Relaxed point defects in KBiPb2Se2S2 (C2/m)

Each is one defect in a periodic cell, named by the atoms that it adds and removes. Nearby atoms may have rearranged, and its site needn't be the most stable one. Unless it was free, the lattice is the bulk crystal's, which may come from another functional.

One Pb vacancy (Bi8K8Pb15S16Se16), relaxed in r2SCAN+rVV10:
63
Lattice="1.7811 8.4189 -7.5921 1.7811 -8.4189 -7.5921 -10.5721 0 -15.1543" pbc="T T T"
Se -5.817 -0.259 -26.394
Bi -7.826 2.098 -26.246
S -6.276 -1.453 -24.547
S -6.874 2.319 -23.853
K -8.704 0.038 -22.76
K -8.764 -4.217 -22.738
K -8.68 -8.383 -22.589
S -3.76 -0.006 -21.463
Pb -5.57 -2.083 -20.894
Pb -5.596 2.103 -20.942
Se -7.803 4.212 -19.801
Se -7.757 -4.213 -19.718
Se -7.765 0.003 -19.727
Bi -2.567 -0.006 -19.07
Bi -9.648 -2.12 -18.945
Bi -9.686 2.085 -18.921
Se -4.565 -2.096 -18.268
Se -4.505 -6.31 -18.217
Se -4.574 2.191 -18.205
Se -4.447 6.262 -18.231
Pb -6.602 4.272 -17.207
Pb -6.742 -4.225 -16.95
Pb 0.329 -2.093 -17.024
Pb -6.703 0.033 -17.006
Pb 0.379 2.071 -16.974
S -1.464 -4.221 -16.368
S -8.493 -2.058 -16.379
S -8.494 2.16 -16.426
S -1.452 4.219 -16.41
S -1.377 -0.024 -16.287
K -3.596 -6.347 -15.21
K -3.535 -2.101 -15.215
K -3.5 2.103 -15.202
K -3.575 6.32 -15.201
S 1.458 2.111 -14.127
S -5.635 -4.165 -13.994
S 1.404 -2.059 -14.048
S -5.543 0.013 -13.953
S -5.652 4.127 -13.959
Pb -0.368 -4.271 -13.381
Pb -0.336 0.079 -13.429
Pb -0.219 4.197 -13.409
Pb -7.352 -2.117 -13.299
Pb -7.325 2.106 -13.286
Se -2.465 -6.366 -12.232
Se -2.474 -2.083 -12.185
Se -2.5 2.124 -12.163
Se -2.521 6.344 -12.187
Bi 2.511 -2.134 -11.503
Bi -4.363 -4.175 -11.37
Bi -4.36 0.013 -11.402
Bi -4.42 4.144 -11.349
Se 0.791 4.175 -10.657
Se 0.745 -4.234 -10.607
Se 0.767 0.013 -10.589
Pb -1.434 -2.087 -9.409
Pb -1.425 2.084 -9.382
S -3.206 0.001 -8.757
K 1.672 4.33 -7.615
S -0.233 -2.112 -6.428
S -0.328 2.112 -6.429
Pb -2.075 -0.007 -5.73
Se -0.979 -0.012 -2.951
